Relaxed structures: Pm-3m K3OI(100) on P63mc ZnO(10-10)

3 cells of K3OI(100) on 5 of ZnO(10-10), with [010] along [0001]; the film is strained by +2.5% and −1.1% in the plane and −0.1% along its normal. The learned potential PET-MAD placed the film on the substrate, for up to three pairs of terminations. DFT then relaxed up to 6 Å on each side of the interface, with the rest of the substrate held and the rest of the film rigid, and the same atoms of each slab alone.

The interface (12 I, 36 K, 92 O and 80 Zn atoms), relaxed in r2SCAN+rVV10:
220
Lattice="0 5.2019 0 -16.1602 0 0 0 0 56" pbc="T T F"
O -14.547 3.217 7.603
O -11.315 3.217 7.603
O -8.083 3.217 7.603
O -4.851 3.217 7.603
O -1.619 3.217 7.603
Zn -14.551 5.027 7.926
Zn -11.319 5.027 7.926
Zn -8.087 5.027 7.926
Zn -4.855 5.027 7.926
Zn -1.623 5.027 7.926
Zn -12.931 2.608 8.405
Zn -9.699 2.608 8.405
Zn -6.467 2.608 8.405
Zn -3.235 2.608 8.405
Zn -0.003 2.608 8.405
O -12.935 0.644 8.531
O -9.703 0.644 8.531
O -6.471 0.644 8.531
O -3.239 0.644 8.531
O -0.007 0.644 8.531
O -12.929 3.235 10.361
O -9.697 3.235 10.361
O -6.465 3.235 10.361
O -3.233 3.235 10.361
O -0.001 3.235 10.361
Zn -12.93 5.194 10.434
Zn -9.698 5.194 10.434
Zn -6.465 5.194 10.434
Zn -3.233 5.194 10.434
Zn -0.002 5.194 10.434
O -14.545 0.644 11.31
O -11.313 0.644 11.31
O -8.081 0.644 11.31
O -4.849 0.644 11.31
O -1.617 0.644 11.31
Zn -14.545 2.624 11.278
Zn -11.313 2.624 11.278
Zn -8.081 2.624 11.278
Zn -4.849 2.624 11.278
Zn -1.617 2.624 11.278
Zn -14.544 0.002 13.164
Zn -11.312 0.002 13.164
Zn -8.08 0.002 13.164
Zn -4.848 0.002 13.164
Zn -1.616 0.002 13.164
O -14.544 3.228 13.164
O -11.312 3.228 13.164
O -8.08 3.228 13.164
O -4.848 3.228 13.164
O -1.616 3.228 13.164
O -12.928 0.627 14.097
O -9.696 0.627 14.097
O -6.464 0.627 14.097
O -3.232 0.627 14.097
O 0 0.627 14.097
Zn -12.928 2.603 14.097
Zn -9.696 2.603 14.097
Zn -6.464 2.603 14.097
Zn -3.232 2.603 14.097
Zn 0 2.603 14.097
Zn -12.928 0.002 15.963
Zn -9.696 0.002 15.963
Zn -6.464 0.002 15.963
Zn -3.232 0.002 15.963
Zn 0 0.002 15.963
O -12.928 3.228 15.963
O -9.696 3.228 15.963
O -6.464 3.228 15.963
O -3.232 3.228 15.963
O 0 3.228 15.963
O -14.544 0.627 16.896
O -11.312 0.627 16.896
O -8.08 0.627 16.896
O -4.848 0.627 16.896
O -1.616 0.627 16.896
Zn -14.544 2.603 16.896
Zn -11.312 2.603 16.896
Zn -8.08 2.603 16.896
Zn -4.848 2.603 16.896
Zn -1.616 2.603 16.896
Zn -14.544 0.002 18.762
Zn -11.312 0.002 18.762
Zn -8.08 0.002 18.762
Zn -4.848 0.002 18.762
Zn -1.616 0.002 18.762
O -14.544 3.228 18.762
O -11.312 3.228 18.762
O -8.08 3.228 18.762
O -4.848 3.228 18.762
O -1.616 3.228 18.762
O -12.928 0.627 19.695
O -9.696 0.627 19.695
O -6.464 0.627 19.695
O -3.232 0.627 19.695
O 0 0.627 19.695
Zn -12.928 2.603 19.695
Zn -9.696 2.603 19.695
Zn -6.464 2.603 19.695
Zn -3.232 2.603 19.695
Zn 0 2.603 19.695
Zn -12.928 0.002 21.561
Zn -9.696 0.002 21.561
Zn -6.464 0.002 21.561
Zn -3.232 0.002 21.561
Zn 0 0.002 21.561
O -12.928 3.228 21.561
O -9.696 3.228 21.561
O -6.464 3.228 21.561
O -3.232 3.228 21.561
O 0 3.228 21.561
O -14.544 0.627 22.494
O -11.312 0.627 22.494
O -8.08 0.627 22.494
O -4.848 0.627 22.494
O -1.616 0.627 22.494
Zn -14.544 2.603 22.494
Zn -11.312 2.603 22.494
Zn -8.08 2.603 22.494
Zn -4.848 2.603 22.494
Zn -1.616 2.603 22.494
Zn -11.302 5.18 24.349
Zn -1.625 5.18 24.349
Zn -14.543 0.026 24.37
Zn -8.053 0.018 24.363
Zn -4.874 0.018 24.363
O -14.543 3.247 24.353
O -11.319 3.204 24.364
O -7.998 3.247 24.357
O -4.929 3.247 24.357
O -1.608 3.204 24.363
Zn -9.614 2.581 25.162
Zn -3.313 2.581 25.162
O -12.905 0.614 25.287
O -9.703 0.614 25.276
O -3.224 0.614 25.276
O -0.022 0.614 25.287
O -6.463 0.682 25.277
Zn -16.124 2.588 25.267
Zn -12.963 2.588 25.267
Zn -6.463 2.655 25.503
O -9.68 3.192 27.031
O -3.246 3.192 27.031
Zn -6.463 0.085 27.151
O -12.903 3.17 27.187
O -0.023 3.17 27.186
Zn -9.606 5.137 27.153
Zn -3.32 5.136 27.152
Zn -16.143 5.154 27.172
Zn -12.943 5.154 27.172
Zn -11.24 2.224 27.41
Zn -1.686 2.224 27.409
O -6.463 3.261 27.39
O -14.543 0.653 27.939
O -8.075 0.665 28.05
O -4.851 0.665 28.05
O -11.292 0.503 28.154
O -1.634 0.503 28.154
Zn -14.543 2.597 28.266
Zn -8.201 2.62 28.324
Zn -4.725 2.62 28.324
K -11.825 3.557 29.9
K -1.105 3.555 29.9
K -6.463 4.415 29.947
O -14.544 3.066 30.116
O -8.857 3.13 30.059
O -4.068 3.13 30.059
K -9.414 0.554 30.199
K -3.513 0.554 30.198
K -14.546 0.456 30.401
K -8.985 3.113 32.7
K -3.938 3.112 32.701
I -11.859 0.547 32.793
I -1.072 0.547 32.793
K -14.541 3.087 32.756
I -6.466 0.576 33
K -14.558 0.538 35.353
K -9.171 0.538 35.353
K -3.784 0.538 35.353
O -14.542 3.138 35.352
K -11.846 3.132 35.351
O -9.155 3.138 35.352
K -6.46 3.132 35.351
O -3.768 3.138 35.352
K -1.073 3.132 35.351
I -11.853 0.534 37.979
I -6.466 0.534 37.979
I -1.08 0.534 37.979
K -14.543 3.137 37.979
K -9.156 3.137 37.979
K -3.77 3.137 37.979
K -14.558 0.538 40.607
K -9.171 0.538 40.607
K -3.784 0.538 40.607
O -14.542 3.138 40.606
K -11.846 3.132 40.605
O -9.155 3.138 40.606
K -6.46 3.132 40.605
O -3.768 3.138 40.606
K -1.073 3.132 40.605
I -11.853 0.534 43.233
I -6.466 0.534 43.233
I -1.08 0.534 43.233
K -14.543 3.137 43.233
K -9.156 3.137 43.233
K -3.77 3.137 43.233
K -14.543 0.541 45.823
K -9.156 0.541 45.823
K -3.769 0.541 45.823
K -11.847 3.131 45.82
K -6.46 3.131 45.82
K -1.073 3.131 45.82
O -14.543 3.14 45.883
O -9.156 3.14 45.883
O -3.77 3.14 45.883
I -11.856 0.535 48.301
I -6.469 0.535 48.301
I -1.082 0.535 48.301
K -14.543 3.137 48.402
K -9.156 3.137 48.402
K -3.769 3.137 48.402

The strained slab of Pm-3m K3OI(100) alone (12 I, 36 K and 12 O atoms), relaxed in r2SCAN+rVV10:
60
Lattice="0 5.2019 0 -16.1602 0 0 0 0 32" pbc="T T F"
K -14.543 0.531 6.781
K -9.156 0.527 6.785
K -3.771 0.526 6.784
K -11.846 3.129 6.892
K -6.46 3.128 6.891
K -1.071 3.131 6.891
O -14.542 3.131 6.99
O -9.155 3.127 6.992
O -3.769 3.126 6.992
I -11.85 0.527 9.49
I -6.463 0.525 9.491
I -1.075 0.527 9.49
K -14.539 3.131 9.547
K -9.151 3.126 9.547
K -3.767 3.125 9.547
K -14.556 0.529 12.16
K -9.169 0.529 12.16
K -3.782 0.529 12.16
O -14.54 3.129 12.159
K -11.844 3.123 12.158
O -9.153 3.129 12.159
K -6.458 3.123 12.158
O -3.766 3.129 12.159
K -1.071 3.123 12.158
I -11.851 0.525 14.786
I -6.464 0.525 14.786
I -1.078 0.525 14.786
K -14.541 3.128 14.786
K -9.155 3.128 14.786
K -3.768 3.128 14.786
K -14.556 0.529 17.414
K -9.169 0.529 17.414
K -3.782 0.529 17.414
O -14.54 3.129 17.413
K -11.844 3.123 17.413
O -9.153 3.129 17.413
K -6.458 3.123 17.413
O -3.766 3.129 17.413
K -1.071 3.123 17.413
I -11.851 0.525 20.04
I -6.464 0.525 20.04
I -1.078 0.525 20.04
K -14.541 3.128 20.041
K -9.155 3.128 20.041
K -3.768 3.128 20.041
K -14.541 0.532 22.631
K -9.154 0.532 22.631
K -3.767 0.532 22.631
K -11.845 3.122 22.627
K -6.458 3.122 22.627
K -1.071 3.122 22.627
O -14.541 3.131 22.69
O -9.155 3.131 22.69
O -3.768 3.131 22.69
I -11.854 0.526 25.109
I -6.467 0.526 25.109
I -1.08 0.526 25.109
K -14.541 3.128 25.209
K -9.154 3.128 25.209
K -3.767 3.128 25.209

The interface (12 I, 36 K, 92 O and 80 Zn atoms), relaxed in r2SCAN+rVV10:
220
Lattice="0 5.2019 0 -16.1602 0 0 0 0 56" pbc="T T F"
O -14.547 3.217 7.349
O -11.315 3.217 7.349
O -8.083 3.217 7.349
O -4.851 3.217 7.349
O -1.619 3.217 7.349
Zn -14.551 5.027 7.673
Zn -11.319 5.027 7.673
Zn -8.087 5.027 7.673
Zn -4.855 5.027 7.673
Zn -1.623 5.027 7.673
Zn -12.931 2.608 8.151
Zn -9.699 2.608 8.151
Zn -6.467 2.608 8.151
Zn -3.235 2.608 8.151
Zn -0.003 2.608 8.151
O -12.935 0.644 8.278
O -9.703 0.644 8.278
O -6.471 0.644 8.278
O -3.239 0.644 8.278
O -0.007 0.644 8.278
O -12.929 3.235 10.108
O -9.697 3.235 10.108
O -6.465 3.235 10.108
O -3.233 3.235 10.108
O -0.001 3.235 10.108
Zn -12.93 5.194 10.181
Zn -9.698 5.194 10.181
Zn -6.465 5.194 10.181
Zn -3.233 5.194 10.181
Zn -0.002 5.194 10.181
Zn -14.545 2.624 11.025
Zn -11.313 2.624 11.025
Zn -8.081 2.624 11.025
Zn -4.849 2.624 11.025
Zn -1.617 2.624 11.025
O -14.545 0.644 11.057
O -11.313 0.644 11.057
O -8.081 0.644 11.057
O -4.849 0.644 11.057
O -1.617 0.644 11.057
Zn -14.544 0.002 12.911
Zn -11.312 0.002 12.911
Zn -8.08 0.002 12.911
Zn -4.848 0.002 12.911
Zn -1.616 0.002 12.911
O -14.544 3.228 12.911
O -11.312 3.228 12.911
O -8.08 3.228 12.911
O -4.848 3.228 12.911
O -1.616 3.228 12.911
O -12.928 0.627 13.844
O -9.696 0.627 13.844
O -6.464 0.627 13.844
O -3.232 0.627 13.844
O 0 0.627 13.844
Zn -12.928 2.603 13.844
Zn -9.696 2.603 13.844
Zn -6.464 2.603 13.844
Zn -3.232 2.603 13.844
Zn 0 2.603 13.844
Zn -12.928 0.002 15.71
Zn -9.696 0.002 15.71
Zn -6.464 0.002 15.71
Zn -3.232 0.002 15.71
Zn 0 0.002 15.71
O -12.928 3.228 15.71
O -9.696 3.228 15.71
O -6.464 3.228 15.71
O -3.232 3.228 15.71
O 0 3.228 15.71
O -14.544 0.627 16.643
O -11.312 0.627 16.643
O -8.08 0.627 16.643
O -4.848 0.627 16.643
O -1.616 0.627 16.643
Zn -14.544 2.603 16.643
Zn -11.312 2.603 16.643
Zn -8.08 2.603 16.643
Zn -4.848 2.603 16.643
Zn -1.616 2.603 16.643
Zn -14.544 0.002 18.509
Zn -11.312 0.002 18.509
Zn -8.08 0.002 18.509
Zn -4.848 0.002 18.509
Zn -1.616 0.002 18.509
O -14.544 3.228 18.509
O -11.312 3.228 18.509
O -8.08 3.228 18.509
O -4.848 3.228 18.509
O -1.616 3.228 18.509
O -12.928 0.627 19.442
O -9.696 0.627 19.442
O -6.464 0.627 19.442
O -3.232 0.627 19.442
O 0 0.627 19.442
Zn -12.928 2.603 19.442
Zn -9.696 2.603 19.442
Zn -6.464 2.603 19.442
Zn -3.232 2.603 19.442
Zn 0 2.603 19.442
Zn -12.928 0.002 21.308
Zn -9.696 0.002 21.308
Zn -6.464 0.002 21.308
Zn -3.232 0.002 21.308
Zn 0 0.002 21.308
O -12.928 3.228 21.308
O -9.696 3.228 21.308
O -6.464 3.228 21.308
O -3.232 3.228 21.308
O 0 3.228 21.308
O -14.544 0.627 22.241
O -11.312 0.627 22.241
O -8.08 0.627 22.241
O -4.848 0.627 22.241
O -1.616 0.627 22.241
Zn -14.544 2.603 22.241
Zn -11.312 2.603 22.241
Zn -8.08 2.603 22.241
Zn -4.848 2.603 22.241
Zn -1.616 2.603 22.241
Zn -14.552 0.006 24.108
Zn -11.311 0.007 24.106
Zn -8.084 0.007 24.12
Zn -4.85 0.008 24.104
Zn -1.604 0.004 24.111
O -14.519 3.231 24.104
O -11.339 3.232 24.106
O -8.079 3.226 24.111
O -4.835 3.233 24.105
O -1.631 3.228 24.106
Zn -16.149 2.577 24.945
O -12.93 0.623 25.021
O -9.702 0.617 25.047
O -6.461 0.617 25.043
O -3.229 0.62 25.023
Zn -9.722 2.579 24.963
Zn -6.444 2.58 24.979
Zn -3.238 2.584 25.022
O -16.158 0.617 25.051
Zn -12.93 2.587 25.052
O -16.15 3.234 26.812
O -9.728 3.219 26.854
O -6.438 3.211 26.881
O -3.236 3.197 26.939
Zn -12.929 5.184 26.895
Zn -3.24 5.182 26.903
O -12.936 3.196 26.971
Zn -16.143 5.199 26.986
Zn -9.747 5.194 26.972
Zn -6.418 5.189 26.957
Zn -8.092 2.428 27.403
Zn -1.57 2.44 27.53
Zn -14.595 2.463 27.659
Zn -11.296 2.462 27.731
Zn -4.857 2.455 27.74
O -14.514 0.589 27.825
O -11.358 0.574 27.84
O -8.079 0.599 27.768
O -4.812 0.566 27.841
O -1.631 0.59 27.807
K -13.139 0.287 30.123
K -2.751 0.285 30.169
I -15.964 2.974 30.247
K -7.852 0.271 30.317
I -10.54 2.975 30.388
I -5.269 2.969 30.444
K -15.978 0.35 32.713
O -13.28 0.332 32.79
K -10.609 0.349 32.849
O -2.53 0.329 32.799
K -13.323 2.933 32.784
K -2.462 2.93 32.797
O -7.903 0.327 32.874
K -5.203 0.346 32.899
K -7.926 2.926 32.894
K -13.289 0.333 35.442
K -7.902 0.333 35.442
K -2.515 0.333 35.442
I -15.985 2.932 35.441
I -10.599 2.932 35.441
I -5.212 2.932 35.441
K -15.979 0.327 38.068
O -13.287 0.333 38.069
K -10.592 0.327 38.068
O -7.901 0.333 38.069
K -5.205 0.327 38.068
O -2.514 0.333 38.069
K -13.303 2.935 38.07
K -7.917 2.935 38.07
K -2.53 2.935 38.07
K -13.289 0.333 40.696
K -7.902 0.333 40.696
K -2.515 0.333 40.696
I -15.985 2.932 40.696
I -10.599 2.932 40.696
I -5.212 2.932 40.696
K -15.979 0.327 43.323
O -13.287 0.333 43.323
K -10.592 0.327 43.323
O -7.901 0.333 43.323
K -5.205 0.327 43.323
O -2.514 0.333 43.323
K -13.303 2.935 43.324
K -7.917 2.935 43.324
K -2.53 2.935 43.324
K -13.29 0.331 45.925
K -7.904 0.331 45.925
K -2.517 0.331 45.925
I -15.981 2.93 45.996
I -10.594 2.93 45.996
I -5.208 2.93 45.996
O -13.292 0.33 48.499
O -7.905 0.33 48.499
O -2.519 0.33 48.499
K -15.975 0.334 48.611
K -10.588 0.334 48.611
K -5.201 0.334 48.611
K -13.292 2.938 48.66
K -7.905 2.938 48.66
K -2.519 2.938 48.66

The strained slab of Pm-3m K3OI(100) alone (12 I, 36 K and 12 O atoms), relaxed in r2SCAN+rVV10:
60
Lattice="0 5.2019 0 -16.1602 0 0 0 0 32" pbc="T T F"
K -13.288 0.327 6.829
K -7.902 0.327 6.829
K -2.515 0.327 6.829
I -15.985 2.928 6.861
I -10.598 2.928 6.861
I -5.211 2.928 6.861
O -13.29 0.327 9.334
O -7.903 0.327 9.334
O -2.517 0.327 9.334
K -15.981 0.326 9.367
K -10.594 0.326 9.367
K -5.208 0.326 9.367
K -13.294 2.928 9.375
K -7.907 2.928 9.375
K -2.521 2.928 9.375
K -13.287 0.327 11.967
K -7.901 0.327 11.967
K -2.514 0.327 11.967
I -15.984 2.926 11.967
I -10.597 2.926 11.967
I -5.211 2.926 11.967
K -15.977 0.322 14.594
O -13.286 0.328 14.595
K -10.591 0.322 14.594
O -7.899 0.328 14.595
K -5.204 0.322 14.594
O -2.513 0.328 14.595
K -13.302 2.929 14.596
K -7.915 2.929 14.596
K -2.529 2.929 14.596
K -13.287 0.327 17.222
K -7.901 0.327 17.222
K -2.514 0.327 17.222
I -15.984 2.926 17.222
I -10.597 2.926 17.222
I -5.211 2.926 17.222
K -15.977 0.322 19.848
O -13.286 0.328 19.849
K -10.591 0.322 19.848
O -7.899 0.328 19.849
K -5.204 0.322 19.848
O -2.513 0.328 19.849
K -13.302 2.929 19.85
K -7.915 2.929 19.85
K -2.529 2.929 19.85
K -13.289 0.326 22.451
K -7.902 0.326 22.451
K -2.516 0.326 22.451
I -15.98 2.924 22.522
I -10.593 2.924 22.522
I -5.206 2.924 22.522
O -13.291 0.325 25.024
O -7.904 0.325 25.024
O -2.518 0.325 25.024
K -15.973 0.328 25.136
K -10.587 0.328 25.136
K -5.2 0.328 25.136
K -13.291 2.932 25.186
K -7.904 2.932 25.186
K -2.518 2.932 25.186
